Relaxed point defects in PbSb2O6 (P-31m)

Each is one defect in a periodic cell, named by the atoms that it adds and removes. Nearby atoms may have rearranged, and its site needn't be the most stable one. Unless it was free, the lattice is the bulk crystal's, which may come from another functional.

One O vacancy (O47Pb8Sb16, charge +2), loosely relaxed in r2SCAN:
71
Lattice="-5.3178 -9.2108 0 -10.6357 0 0 0 0 -10.8187" pbc="T T T"
O -14.33 -6.48 -9.291
O -8.962 -6.357 -9.255
O -3.645 -2.845 -9.258
O -9.018 -2.715 -9.294
O -6.343 -7.507 -9.243
O -11.67 -7.389 -9.181
O -11.27 -4.578 -9.238
O -5.952 -4.629 -9.241
O -6.35 -1.816 -9.175
O -1.02 -1.695 -9.235
O -3.337 0 -9.222
Sb -5.351 -6.182 -8.155
Sb -10.667 -3.026 -8.152
Sb -7.987 -7.688 -8.124
Sb -10.556 -6.073 -8.127
Sb -5.236 -3.138 -8.127
Sb -2.669 -1.521 -8.121
Sb -13.229 -7.427 -7.986
Sb -7.914 -1.784 -7.984
O -7.477 -0.001 -7.367
O -4.576 -4.689 -7.081
O -9.892 -4.524 -7.081
O -7.366 -9.21 -7.001
O -14.931 -7.481 -7.018
O -9.617 -7.419 -7.007
O -6.956 -6.379 -7.019
O -1.641 -2.837 -7.02
O -4.295 -1.799 -7.002
O -9.609 -1.74 -7.006
O -12.186 -6.229 -6.91
O -6.87 -2.988 -6.914
Pb -0.066 0.001 -5.358
Pb -10.521 -9.209 -5.306
Pb -7.985 -4.706 -5.332
Pb -2.669 -4.505 -5.332
O -13.96 -9.21 -3.829
O -8.619 -9.209 -3.774
O -11.641 -7.5 -3.793
O -6.349 -7.447 -3.803
O -9.011 -6.382 -3.794
O -3.664 -6.332 -3.808
O -11.295 -4.624 -3.803
O -5.977 -4.586 -3.802
O -8.985 -2.87 -3.814
O -3.696 -2.82 -3.798
O -1.026 -1.755 -3.801
O -6.319 -1.702 -3.789
Sb -13.316 -7.683 -2.713
Sb -7.978 -7.66 -2.678
Sb -10.657 -6.16 -2.688
Sb -5.317 -6.119 -2.712
Sb -10.634 -3.091 -2.714
Sb -5.338 -3.049 -2.689
Sb -7.998 -1.527 -2.714
Sb -2.66 -1.55 -2.679
O -9.631 -7.488 -1.578
O -4.348 -7.476 -1.62
O -12.307 -6.366 -1.598
O -6.966 -6.342 -1.584
O -9.991 -4.623 -1.602
O -4.674 -4.587 -1.602
O -12.287 -2.874 -1.591
O -6.993 -2.852 -1.603
O -9.661 -1.742 -1.618
O -4.309 -1.728 -1.575
O -7.383 0 -1.583
O -1.982 0 -1.58
Pb -13.283 -4.597 -0.064
Pb -7.965 -4.613 -0.064
Pb -0.089 -0.001 -0.138
Pb -5.289 -0.002 -0.032

One Sb vacancy (O48Pb8Sb15, charge -5), loosely relaxed in r2SCAN:
71
Lattice="-5.3178 -9.2108 0 -10.6357 0 0 0 0 -10.8187" pbc="T T T"
Pb -10.635 -9.206 -10.634
Pb -5.38 -9.013 -10.629
Pb -2.793 -4.754 -10.631
Pb -7.781 -4.65 -10.636
O -6.495 -7.536 -9.439
O -14.15 -6.439 -9.417
O -5.951 -4.422 -9.436
O -8.694 -9.202 -9.176
O -11.613 -7.526 -9.179
O -8.983 -6.306 -9.191
O -11.29 -4.611 -9.204
O -8.973 -2.858 -9.21
O -3.631 -2.868 -9.203
O -6.28 -1.681 -9.178
O -1.005 -1.729 -9.204
O -8.654 -0.018 -9.19
Sb -13.426 -7.592 -8.109
Sb -7.839 -7.6 -8.112
Sb -10.63 -6.181 -8.114
Sb -5.317 -3.227 -8.118
Sb -10.631 -3.068 -8.114
Sb -7.939 -1.511 -8.115
Sb -2.695 -1.515 -8.115
O -12.57 -9.202 -7.053
O -9.655 -7.535 -7.053
O -4.35 -1.691 -7.05
O -12.269 -6.314 -7.026
O -9.969 -4.611 -7.026
O -7.006 -2.876 -7.038
O -1.663 -2.873 -7.027
O -9.624 -1.732 -7.02
O -1.978 -0.029 -7.035
O -14.772 -7.539 -6.786
O -7.108 -6.475 -6.781
O -4.685 -4.429 -6.807
Pb -5.26 -9.009 -5.595
Pb -7.829 -4.761 -5.601
Pb -2.861 -4.655 -5.599
Pb -5.313 -0.002 -5.595
O -13.926 -9.204 -3.812
O -11.639 -7.455 -3.808
O -6.326 -7.453 -3.799
O -14.302 -6.357 -3.797
O -8.983 -6.363 -3.814
O -11.275 -4.605 -3.812
O -5.947 -4.606 -3.802
O -8.989 -2.852 -3.816
O -3.68 -2.843 -3.819
O -11.643 -1.748 -3.812
O -6.334 -1.743 -3.808
O -3.295 -0.005 -3.806
Sb -13.281 -7.683 -2.702
Sb -7.983 -7.679 -2.704
Sb -10.634 -6.119 -2.707
Sb -5.313 -6.139 -2.702
Sb -10.635 -3.069 -2.707
Sb -5.315 -3.055 -2.707
Sb -7.996 -1.547 -2.706
Sb -2.638 -1.545 -2.706
O -7.344 -9.204 -1.596
O -14.937 -7.455 -1.604
O -9.629 -7.456 -1.604
O -12.278 -6.372 -1.592
O -6.959 -6.358 -1.607
O -9.997 -4.604 -1.601
O -4.678 -4.602 -1.61
O -12.283 -2.856 -1.6
O -6.955 -2.853 -1.599
O -9.622 -1.757 -1.597
O -4.297 -1.747 -1.604
O -7.334 -0.011 -1.603

One Sb vacancy (O48Pb8Sb15, charge -4, atomic moments summing to 0.9 μB), loosely relaxed in r2SCAN:
71
Lattice="-5.3178 -9.2108 0 -10.6357 0 0 0 0 -10.8187" pbc="T T T"
Pb -10.637 -9.21 -10.661
Pb -5.36 -9.025 -10.648
Pb -2.801 -4.744 -10.644
Pb -7.787 -4.641 -10.648
O -6.447 -7.53 -9.395
O -14.176 -6.438 -9.409
O -5.956 -4.443 -9.413
O -8.669 -9.197 -9.185
O -11.618 -7.519 -9.181
O -8.975 -6.309 -9.198
O -11.292 -4.612 -9.205
O -8.975 -2.862 -9.21
O -3.633 -2.868 -9.206
O -6.287 -1.694 -9.174
O -0.999 -1.724 -9.206
O -8.661 -0.02 -9.2
Sb -13.417 -7.598 -8.114
Sb -7.857 -7.611 -8.113
Sb -10.63 -6.174 -8.115
Sb -5.317 -3.214 -8.116
Sb -10.634 -3.071 -8.114
Sb -7.949 -1.516 -8.114
Sb -2.686 -1.519 -8.115
O -12.592 -9.197 -7.053
O -4.346 -1.695 -7.051
O -9.64 -7.52 -7.046
O -12.272 -6.316 -7.026
O -9.963 -4.611 -7.025
O -7.008 -2.878 -7.027
O -1.664 -2.874 -7.026
O -9.629 -1.733 -7.018
O -1.975 -0.022 -7.029
O -14.799 -7.527 -6.81
O -7.079 -6.44 -6.824
O -4.692 -4.446 -6.817
Pb -5.258 -9.022 -5.58
Pb -7.827 -4.738 -5.584
Pb -2.857 -4.665 -5.587
Pb -5.317 -0.004 -5.568
O -13.925 -9.205 -3.812
O -11.636 -7.457 -3.807
O -6.329 -7.456 -3.803
O -14.305 -6.359 -3.796
O -8.98 -6.359 -3.815
O -11.278 -4.605 -3.813
O -5.956 -4.606 -3.802
O -8.979 -2.868 -3.807
O -3.677 -2.848 -3.818
O -11.639 -1.744 -3.812
O -6.332 -1.742 -3.809
O -3.299 -0.007 -3.807
Sb -13.278 -7.683 -2.702
Sb -7.988 -7.682 -2.704
Sb -10.634 -6.117 -2.705
Sb -5.317 -6.142 -2.702
Sb -10.637 -3.072 -2.707
Sb -5.313 -3.055 -2.707
Sb -7.992 -1.546 -2.706
Sb -2.638 -1.545 -2.706
O -7.338 -9.204 -1.595
O -14.942 -7.465 -1.604
O -9.633 -7.458 -1.603
O -12.282 -6.367 -1.592
O -6.962 -6.361 -1.604
O -9.992 -4.602 -1.599
O -4.679 -4.605 -1.611
O -12.285 -2.859 -1.6
O -6.955 -2.852 -1.597
O -9.631 -1.739 -1.604
O -4.298 -1.745 -1.603
O -7.332 -0.01 -1.601

One interstitial O atom (O49Pb8Sb16, charge -2), loosely relaxed in r2SCAN:
73
Lattice="-5.3178 -9.2108 0 -10.6357 0 0 0 0 -10.8187" pbc="T T T"
Pb -7.997 -4.564 -10.783
Pb -2.686 -4.6 -10.781
O -8.629 -9.192 -9.193
O -11.681 -7.453 -9.182
O -6.324 -7.426 -9.181
O -8.976 -6.311 -9.214
O -3.676 -6.336 -9.166
O -11.292 -4.602 -9.198
O -5.971 -4.573 -9.197
O -3.662 -2.861 -9.21
O -8.999 -2.836 -9.164
O -11.642 -1.746 -9.178
O -6.365 -1.724 -9.175
O -13.989 -9.197 -9.091
Sb -7.983 -7.669 -8.098
Sb -10.627 -6.143 -8.1
Sb -5.343 -6.113 -8.071
Sb -10.664 -3.063 -8.069
Sb -5.311 -3.034 -8.092
Sb -2.668 -1.505 -8.096
Sb -13.305 -7.655 -8.041
Sb -7.988 -1.525 -8.035
O -7.311 -9.193 -6.986
O -9.632 -7.452 -7.005
O -12.279 -6.326 -6.982
O -6.993 -6.321 -6.974
O -10.001 -4.6 -6.99
O -4.681 -4.579 -6.99
O -6.968 -2.861 -6.977
O -1.679 -2.857 -6.975
O -4.316 -1.723 -7.001
O -12.692 -9.194 -6.915
O -4.312 -7.406 -6.935
O -9.629 -1.778 -6.927
Pb -5.344 -9.189 -5.362
Pb -13.253 -4.738 -5.307
Pb -7.954 -4.456 -5.318
Pb -10.821 -9.186 -5.051
O -11.807 -7.06 -4.011
O -6.469 -2.08 -4.005
O -8.635 -9.194 -3.8
O -6.325 -7.484 -3.762
O -8.969 -6.327 -3.816
O -5.951 -4.664 -3.805
O -11.249 -4.496 -3.812
O -3.644 -2.854 -3.812
O -0.996 -1.676 -3.757
O -14.095 -9.186 -3.685
O -14.305 -6.378 -3.733
O -8.974 -2.777 -3.737
Sb -10.644 -6.091 -2.753
Sb -5.322 -3.075 -2.752
O -11.713 -9.177 -2.711
Sb -7.989 -7.661 -2.681
Sb -5.316 -6.142 -2.664
Sb -10.619 -3.022 -2.665
Sb -2.664 -1.515 -2.682
Sb -13.242 -7.728 -2.608
Sb -7.916 -1.429 -2.61
O -7.34 -9.191 -1.594
O -9.657 -7.433 -1.628
O -7.007 -6.305 -1.595
O -9.996 -4.61 -1.601
O -4.697 -4.56 -1.593
O -1.679 -2.873 -1.598
O -4.327 -1.742 -1.625
O -4.311 -7.326 -1.501
O -12.217 -6.403 -1.538
O -6.892 -2.749 -1.536
O -9.617 -1.846 -1.495
O -13.361 -9.186 -1.073
Pb -10.934 -9.192 -0.261
Pb -15.658 -9.192 -0.086

One interstitial Pb atom (O48Pb9Sb16, charge +4), loosely relaxed in r2SCAN:
73
Lattice="-5.3178 -9.2108 0 -10.6357 0 0 0 0 -10.8187" pbc="T T T"
O -9.011 -6.379 -9.273
O -5.926 -4.621 -9.265
O -8.993 -2.815 -9.271
O -3.705 -2.758 -9.271
O -1.073 -1.831 -9.266
O -3.189 -0.021 -9.273
O -13.892 -9.107 -9.185
O -11.763 -7.479 -9.201
O -6.304 -7.494 -9.215
O -14.231 -6.448 -9.194
O -11.312 -4.609 -9.214
O -6.306 -1.717 -9.209
Sb -7.986 -7.664 -8.137
Sb -10.612 -6.111 -8.128
Sb -5.356 -6.141 -8.121
Sb -10.614 -3.072 -8.133
Sb -5.32 -3.091 -8.132
Sb -7.955 -1.576 -8.118
Sb -2.657 -1.539 -8.073
Sb -13.289 -7.679 -7.797
O -9.678 -7.522 -7.088
O -4.598 -4.628 -7.084
O -9.638 -1.691 -7.073
O -7.376 -9.197 -7.003
O -7 -6.335 -7.036
O -9.947 -4.594 -7.042
O -6.968 -2.907 -7.033
O -12.247 -2.836 -7.002
O -4.297 -1.8 -6.996
O -4.362 -7.421 -6.922
O -12.211 -6.33 -6.924
O -7.339 -0.076 -6.921
Pb -7.98 -4.61 -5.413
Pb -2.659 -4.471 -5.409
Pb -5.2 -0.07 -5.413
Pb -0.116 -0.068 -5.411
O -11.586 -7.412 -3.898
O -3.735 -6.322 -3.902
O -8.607 -0.071 -3.901
O -8.581 -9.191 -3.817
O -8.952 -6.318 -3.779
O -6.001 -4.584 -3.79
O -8.984 -2.899 -3.787
O -3.705 -2.824 -3.824
O -11.65 -1.791 -3.819
O -6.284 -7.503 -3.748
O -11.354 -4.622 -3.731
O -6.304 -1.672 -3.739
Sb -13.294 -7.673 -3.026
Sb -7.968 -7.657 -2.688
Sb -10.598 -6.137 -2.693
Sb -5.341 -6.103 -2.704
Sb -10.627 -3.085 -2.686
Sb -5.336 -3.068 -2.69
Sb -7.994 -1.572 -2.703
Sb -2.659 -1.533 -2.749
O -12.696 -9.105 -1.631
O -14.833 -7.482 -1.638
O -9.647 -7.494 -1.606
O -12.36 -6.448 -1.624
O -6.934 -6.382 -1.552
O -4.637 -4.607 -1.613
O -6.963 -2.825 -1.558
O -4.238 -1.835 -1.55
O -9.639 -1.714 -1.608
O -2.122 -0.015 -1.554
O -10.029 -4.616 -1.548
O -1.609 -2.75 -1.548
Pb -13.307 -7.687 -0.004
Pb -7.971 -4.603 0
Pb -2.656 -4.181 -0.004
Pb -4.948 -0.212 -0.001
Pb -0.373 -0.219 -0.002

One interstitial Pb atom (O48Pb9Sb16, charge +2), relaxed in r2SCAN:
73
Lattice="-5.3178 -9.2108 0 -10.6357 0 0 0 0 -10.8187" pbc="T T T"
Pb -13.306 -7.701 -10.816
Pb -7.961 -4.62 -10.814
Pb -2.64 -4.276 -10.811
Pb -0.302 -0.19 -10.809
O -3.701 -2.791 -9.275
O -11.672 -1.845 -9.274
O -3.183 -0.015 -9.281
O -6.263 -7.475 -9.176
O -9.004 -6.389 -9.221
O -11.293 -4.66 -9.174
O -5.92 -4.633 -9.213
O -8.97 -2.833 -9.217
O -6.329 -1.707 -9.171
O -13.986 -9.147 -8.964
O -11.682 -7.557 -8.98
O -14.196 -6.35 -8.966
Sb -7.948 -7.667 -8.115
Sb -10.603 -3.112 -8.112
Sb -5.332 -3.081 -8.114
Sb -2.641 -1.551 -8.106
Sb -10.612 -6.168 -8.038
Sb -5.305 -6.136 -8.031
Sb -7.974 -1.553 -8.032
Sb -13.282 -7.687 -7.713
O -9.581 -7.51 -6.994
O -6.976 -6.347 -6.993
O -9.945 -4.621 -6.998
O -4.664 -4.574 -6.982
O -12.26 -2.859 -7.029
O -6.962 -2.896 -6.992
O -9.644 -1.791 -6.98
O -4.281 -1.776 -7.029
O -2.013 -0.014 -7.031
O -4.359 -7.43 -6.797
O -12.196 -6.341 -6.795
O -7.331 -0.086 -6.797
Pb -7.96 -4.616 -5.406
Pb -2.644 -4.496 -5.407
Pb -5.201 -0.079 -5.404
Pb -0.089 -0.077 -5.408
O -11.567 -7.423 -4.015
O -3.719 -6.334 -4.016
O -8.589 -0.091 -4.015
O -6.354 -7.489 -3.836
O -8.955 -6.334 -3.815
O -11.273 -4.573 -3.815
O -5.971 -4.611 -3.822
O -8.968 -2.895 -3.819
O -3.663 -2.85 -3.784
O -11.638 -1.769 -3.777
O -6.276 -1.781 -3.824
O -3.274 -0.01 -3.78
Sb -13.276 -7.689 -3.101
Sb -5.313 -6.162 -2.784
Sb -10.626 -6.138 -2.772
Sb -7.95 -1.557 -2.776
Sb -7.977 -7.658 -2.702
Sb -10.594 -3.079 -2.693
Sb -5.316 -3.109 -2.697
Sb -2.646 -1.546 -2.703
O -14.895 -7.572 -1.854
O -12.581 -9.148 -1.841
O -12.366 -6.367 -1.831
O -9.661 -7.48 -1.636
O -6.917 -6.386 -1.598
O -4.625 -4.662 -1.642
O -10.011 -4.633 -1.591
O -6.956 -2.845 -1.598
O -9.588 -1.714 -1.632
O -12.224 -2.786 -1.53
O -4.25 -1.843 -1.533
O -2.103 -0.007 -1.536
Pb -4.997 -0.172 -0.003

One interstitial Pb atom (O48Pb9Sb16, charge +3, atomic moments summing to 0.9 μB), loosely relaxed in r2SCAN:
73
Lattice="-5.3178 -9.2108 0 -10.6357 0 0 0 0 -10.8187" pbc="T T T"
Pb -13.301 -7.7 -10.815
Pb -7.96 -4.617 -10.815
Pb -2.638 -4.236 -10.812
Pb -4.971 -0.197 -10.816
Pb -0.328 -0.209 -10.813
O -3.695 -2.785 -9.268
O -11.683 -1.844 -9.267
O -3.182 -0.024 -9.274
O -6.274 -7.492 -9.188
O -9 -6.387 -9.237
O -11.296 -4.641 -9.187
O -5.918 -4.635 -9.229
O -8.972 -2.832 -9.233
O -6.312 -1.719 -9.183
O -11.71 -7.523 -9.067
O -14.209 -6.403 -9.056
O -13.932 -9.139 -9.049
Sb -7.959 -7.671 -8.122
Sb -10.606 -6.145 -8.073
Sb -5.322 -6.146 -8.066
Sb -10.601 -3.099 -8.117
Sb -5.32 -3.093 -8.117
Sb -7.956 -1.571 -8.062
Sb -2.643 -1.551 -8.086
Sb -13.278 -7.69 -7.74
O -9.62 -7.522 -7.033
O -6.981 -6.349 -7.007
O -9.941 -4.613 -7.011
O -4.624 -4.605 -7.023
O -12.249 -2.856 -7.015
O -6.956 -2.908 -7.002
O -4.283 -1.792 -7.01
O -9.636 -1.748 -7.017
O -2.027 -0.007 -7.017
O -4.353 -7.431 -6.841
O -12.196 -6.342 -6.842
O -7.327 -0.088 -6.84
Pb -7.965 -4.621 -5.406
Pb -2.645 -4.49 -5.405
Pb -5.193 -0.078 -5.407
Pb -0.097 -0.078 -5.406
O -11.571 -7.422 -3.97
O -3.722 -6.333 -3.971
O -8.593 -0.086 -3.972
O -6.314 -7.503 -3.794
O -8.947 -6.334 -3.8
O -11.308 -4.602 -3.778
O -5.979 -4.603 -3.808
O -8.972 -2.902 -3.806
O -3.677 -2.845 -3.8
O -11.638 -1.784 -3.795
O -6.283 -1.735 -3.788
O -3.264 -0.001 -3.795
Sb -13.279 -7.686 -3.072
Sb -7.965 -7.663 -2.694
Sb -10.607 -6.144 -2.739
Sb -5.32 -6.138 -2.748
Sb -10.606 -3.089 -2.689
Sb -5.321 -3.094 -2.693
Sb -7.967 -1.567 -2.747
Sb -2.647 -1.546 -2.724
O -12.631 -9.136 -1.755
O -14.861 -7.529 -1.762
O -12.353 -6.411 -1.745
O -9.649 -7.493 -1.625
O -6.92 -6.387 -1.577
O -10.012 -4.632 -1.574
O -4.626 -4.64 -1.628
O -6.957 -2.839 -1.583
O -9.608 -1.719 -1.624
O -12.229 -2.775 -1.536
O -4.241 -1.84 -1.541
O -2.102 -0.017 -1.544

One interstitial Sb atom (O48Pb8Sb17, charge +5), loosely relaxed in r2SCAN:
73
Lattice="-5.3178 -9.2108 0 -10.6357 0 0 0 0 -10.8187" pbc="T T T"
O -13.868 -9.055 -9.408
O -11.817 -7.483 -9.411
O -14.201 -6.492 -9.41
O -6.311 -7.487 -9.251
O -8.997 -6.397 -9.313
O -5.917 -4.598 -9.309
O -9.018 -2.82 -9.314
O -3.711 -2.725 -9.255
O -3.156 -0.031 -9.256
O -11.306 -4.607 -9.245
O -1.096 -1.855 -9.249
O -6.31 -1.723 -9.247
Sb -10.584 -6.099 -8.188
Sb -5.381 -6.123 -8.186
Sb -7.962 -1.605 -8.185
Sb -7.976 -7.671 -8.144
Sb -10.624 -3.076 -8.138
Sb -5.319 -3.078 -8.143
Sb -2.655 -1.539 -8.035
Sb -13.292 -7.678 -7.914
O -9.704 -7.539 -7.146
O -4.352 -7.41 -7.056
O -12.208 -6.348 -7.054
O -6.998 -6.322 -7.064
O -9.938 -4.601 -7.067
O -4.572 -4.641 -7.145
O -6.98 -2.91 -7.067
O -9.639 -1.658 -7.132
O -7.36 -0.071 -7.056
O -7.369 -9.187 -6.974
O -12.243 -2.845 -6.971
O -4.309 -1.798 -6.971
Pb -7.975 -4.606 -5.411
Pb -2.661 -4.479 -5.409
Pb -5.207 -0.068 -5.413
Pb -0.11 -0.065 -5.411
O -8.584 -9.184 -3.851
O -3.71 -2.836 -3.851
O -11.6 -7.401 -3.77
O -8.952 -6.308 -3.753
O -3.74 -6.342 -3.769
O -6.008 -4.594 -3.754
O -8.974 -2.902 -3.756
O -11.64 -1.789 -3.848
O -8.592 -0.067 -3.767
O -6.254 -7.522 -3.689
O -11.382 -4.636 -3.675
O -6.304 -1.643 -3.679
Sb -13.293 -7.674 -2.909
Sb -2.66 -1.534 -2.786
Sb -7.975 -7.667 -2.684
Sb -10.632 -3.074 -2.677
Sb -5.323 -3.07 -2.679
Sb -10.575 -6.118 -2.635
Sb -5.367 -6.097 -2.636
Sb -7.99 -1.6 -2.636
O -9.642 -7.489 -1.578
O -4.645 -4.606 -1.576
O -1.604 -2.719 -1.564
O -4.214 -1.854 -1.565
O -9.637 -1.725 -1.572
O -2.155 -0.025 -1.572
O -6.95 -6.403 -1.509
O -10.036 -4.596 -1.509
O -6.939 -2.829 -1.513
O -12.721 -9.055 -1.413
O -14.775 -7.486 -1.415
O -12.388 -6.494 -1.413
Sb -13.297 -7.679 -0.002
Pb -7.975 -4.606 -0.001
Pb -2.654 -4.133 -0.003
Pb -4.905 -0.234 -0.001
Pb -0.415 -0.242 -0.001

One interstitial Sb atom (O48Pb8Sb17, charge +3), loosely relaxed in r2SCAN:
73
Lattice="-5.3178 -9.2108 0 -10.6357 0 0 0 0 -10.8187" pbc="T T T"
Pb -2.651 -4.221 -10.817
O -9.017 -6.375 -9.251
O -5.928 -4.625 -9.253
O -8.989 -2.812 -9.258
O -3.704 -2.773 -9.272
O -1.065 -1.825 -9.268
O -3.208 -0.015 -9.267
O -6.306 -7.486 -9.205
O -11.307 -4.615 -9.199
O -6.313 -1.714 -9.203
O -13.899 -9.111 -9.131
O -11.749 -7.479 -9.126
O -14.235 -6.433 -9.13
Sb -7.983 -7.658 -8.126
Sb -10.624 -6.125 -8.096
Sb -5.338 -6.144 -8.1
Sb -10.611 -3.076 -8.126
Sb -5.331 -3.088 -8.128
Sb -7.964 -1.551 -8.101
Sb -2.659 -1.539 -8.084
Sb -13.291 -7.675 -7.775
O -7.371 -9.202 -7.011
O -9.648 -7.503 -7.047
O -6.991 -6.337 -7.022
O -9.953 -4.596 -7.025
O -4.635 -4.61 -7.049
O -6.975 -2.894 -7.028
O -12.253 -2.835 -7.011
O -4.297 -1.796 -7.008
O -9.641 -1.715 -7.047
O -4.366 -7.43 -6.885
O -12.22 -6.322 -6.878
O -7.337 -0.07 -6.883
Pb -7.972 -4.604 -5.412
Pb -2.661 -4.472 -5.414
Pb -5.202 -0.072 -5.411
Pb -0.114 -0.067 -5.412
O -11.585 -7.422 -3.947
O -3.729 -6.323 -3.94
O -8.615 -0.071 -3.939
O -8.582 -9.196 -3.81
O -6.305 -7.495 -3.773
O -8.955 -6.323 -3.796
O -11.322 -4.605 -3.773
O -5.993 -4.597 -3.796
O -8.981 -2.89 -3.8
O -3.7 -2.826 -3.812
O -11.652 -1.782 -3.81
O -6.307 -1.714 -3.772
Sb -13.291 -7.676 -3.052
Sb -7.97 -7.654 -2.695
Sb -10.616 -6.14 -2.727
Sb -5.325 -6.123 -2.721
Sb -10.621 -3.083 -2.696
Sb -5.337 -3.08 -2.694
Sb -7.988 -1.555 -2.722
Sb -2.659 -1.534 -2.737
O -12.686 -9.114 -1.695
O -14.838 -7.484 -1.691
O -12.352 -6.44 -1.696
O -9.65 -7.486 -1.622
O -6.929 -6.381 -1.564
O -10.031 -4.623 -1.571
O -4.636 -4.615 -1.619
O -6.966 -2.824 -1.57
O -1.613 -2.77 -1.552
O -4.252 -1.826 -1.551
O -9.633 -1.719 -1.616
O -2.113 -0.011 -1.551
Sb -13.299 -7.678 -0.005
Pb -7.978 -4.608 -0.001
Pb -4.983 -0.191 -0.002
Pb -0.338 -0.196 0

One interstitial Sb atom (O48Pb8Sb17, charge +4, atomic moments summing to 0.9 μB), loosely relaxed in r2SCAN:
73
Lattice="-5.3178 -9.2108 0 -10.6357 0 0 0 0 -10.8187" pbc="T T T"
O -11.784 -7.459 -9.259
O -14.239 -6.475 -9.251
O -9.011 -6.382 -9.283
O -5.922 -4.618 -9.276
O -8.997 -2.816 -9.28
O -3.701 -2.76 -9.262
O -1.075 -1.829 -9.26
O -3.192 -0.025 -9.265
O -13.864 -9.1 -9.245
O -6.315 -7.493 -9.223
O -11.308 -4.601 -9.224
O -6.301 -1.726 -9.219
Sb -7.99 -7.665 -8.137
Sb -10.613 -6.109 -8.148
Sb -5.357 -6.141 -8.142
Sb -10.615 -3.071 -8.133
Sb -5.32 -3.093 -8.131
Sb -7.953 -1.576 -8.14
Sb -2.657 -1.539 -8.064
Sb -13.291 -7.678 -7.834
O -9.687 -7.52 -7.1
O -4.598 -4.635 -7.091
O -9.634 -1.683 -7.087
O -7.376 -9.194 -6.996
O -4.361 -7.429 -6.958
O -12.219 -6.33 -6.959
O -6.998 -6.332 -7.046
O -9.948 -4.598 -7.049
O -6.973 -2.905 -7.042
O -12.245 -2.836 -6.995
O -4.3 -1.801 -6.991
O -7.336 -0.069 -6.956
Pb -7.979 -4.609 -5.412
Pb -2.658 -4.472 -5.41
Pb -5.201 -0.069 -5.413
Pb -0.116 -0.069 -5.411
O -11.589 -7.418 -3.863
O -3.727 -6.322 -3.867
O -8.612 -0.064 -3.866
O -8.578 -9.188 -3.826
O -8.954 -6.317 -3.771
O -6 -4.589 -3.781
O -8.981 -2.898 -3.777
O -3.707 -2.825 -3.831
O -11.647 -1.793 -3.826
O -6.274 -7.503 -3.734
O -11.356 -4.631 -3.72
O -6.312 -1.669 -3.731
Sb -13.293 -7.673 -2.99
Sb -2.659 -1.533 -2.759
Sb -7.965 -7.659 -2.688
Sb -10.595 -6.138 -2.672
Sb -5.339 -6.102 -2.682
Sb -10.63 -3.088 -2.685
Sb -5.336 -3.065 -2.692
Sb -7.996 -1.572 -2.682
O -12.724 -9.097 -1.573
O -14.81 -7.459 -1.577
O -9.637 -7.494 -1.596
O -12.351 -6.478 -1.563
O -4.642 -4.597 -1.603
O -1.615 -2.752 -1.556
O -4.238 -1.829 -1.56
O -9.644 -1.724 -1.599
O -2.119 -0.019 -1.562
O -6.935 -6.386 -1.542
O -10.032 -4.613 -1.537
O -6.958 -2.822 -1.547
Sb -13.301 -7.681 -0.003
Pb -7.971 -4.604 -0.001
Pb -2.656 -4.181 -0.003
Pb -4.949 -0.213 0
Pb -0.372 -0.216 -0.001

O in place of one Pb atom (O49Pb7Sb16, charge -2), loosely relaxed in r2SCAN:
72
Lattice="-5.3178 -9.2108 0 -10.6357 0 0 0 0 -10.8187" pbc="T T T"
Pb -7.983 -4.601 -10.816
O -11.63 -7.481 -9.22
O -6.347 -7.407 -9.211
O -8.987 -6.35 -9.207
O -3.635 -6.296 -9.17
O -11.287 -4.636 -9.202
O -5.96 -4.584 -9.211
O -8.95 -2.932 -9.169
O -3.66 -2.863 -9.21
O -11.649 -1.807 -9.202
O -6.301 -1.738 -9.219
O -8.574 -0.01 -9.226
O -3.356 -0.003 -9.157
Sb -13.307 -7.703 -8.139
Sb -7.944 -7.678 -8.117
Sb -10.632 -6.162 -8.108
Sb -5.33 -6.149 -8.119
Sb -10.644 -3.075 -8.113
Sb -5.301 -3.061 -8.11
Sb -7.982 -1.527 -8.141
Sb -2.618 -1.537 -8.119
O -14.944 -7.468 -7.005
O -9.61 -7.474 -7
O -12.278 -6.398 -7.004
O -6.974 -6.335 -6.962
O -10.007 -4.621 -6.996
O -4.677 -4.607 -7.004
O -12.287 -2.876 -6.953
O -6.951 -2.835 -7.01
O -9.608 -1.771 -6.996
O -4.281 -1.753 -6.999
O -7.334 -0.009 -6.981
O -1.989 0 -6.994
Pb -13.285 -4.651 -5.433
Pb -7.983 -4.556 -5.434
Pb -10.593 -0.007 -5.418
Pb -5.346 -0.01 -5.439
O -14.306 -6.386 -3.863
O -3.694 -2.872 -3.868
O -6.309 -7.522 -3.79
O -11.659 -7.42 -3.843
O -8.995 -6.319 -3.848
O -5.951 -4.671 -3.827
O -11.269 -4.544 -3.815
O -9.011 -2.836 -3.849
O -6.352 -1.798 -3.846
O -0.999 -1.675 -3.768
O -8.611 -0.008 -3.806
O -3.337 0.001 -3.813
Sb -13.291 -7.682 -2.697
Sb -8 -7.633 -2.734
Sb -5.286 -6.196 -2.68
Sb -10.656 -6.096 -2.735
Sb -5.341 -3.121 -2.745
Sb -10.626 -3.011 -2.654
Sb -2.698 -1.577 -2.734
Sb -7.981 -1.548 -2.693
O -6.992 -6.295 -1.652
O -1.723 -2.95 -1.671
O -7.219 -0.009 -1.666
O -14.859 -7.398 -1.571
O -9.666 -7.431 -1.637
O -12.279 -6.327 -1.619
O -9.993 -4.602 -1.604
O -4.649 -4.614 -1.629
O -6.962 -2.912 -1.627
O -4.36 -1.791 -1.642
O -9.529 -1.837 -1.547
O -2.29 -0.016 -1.474
O -0.981 -0.204 -0.871
Pb -13.301 -4.624 0
Pb -5.275 -0.001 -0.008
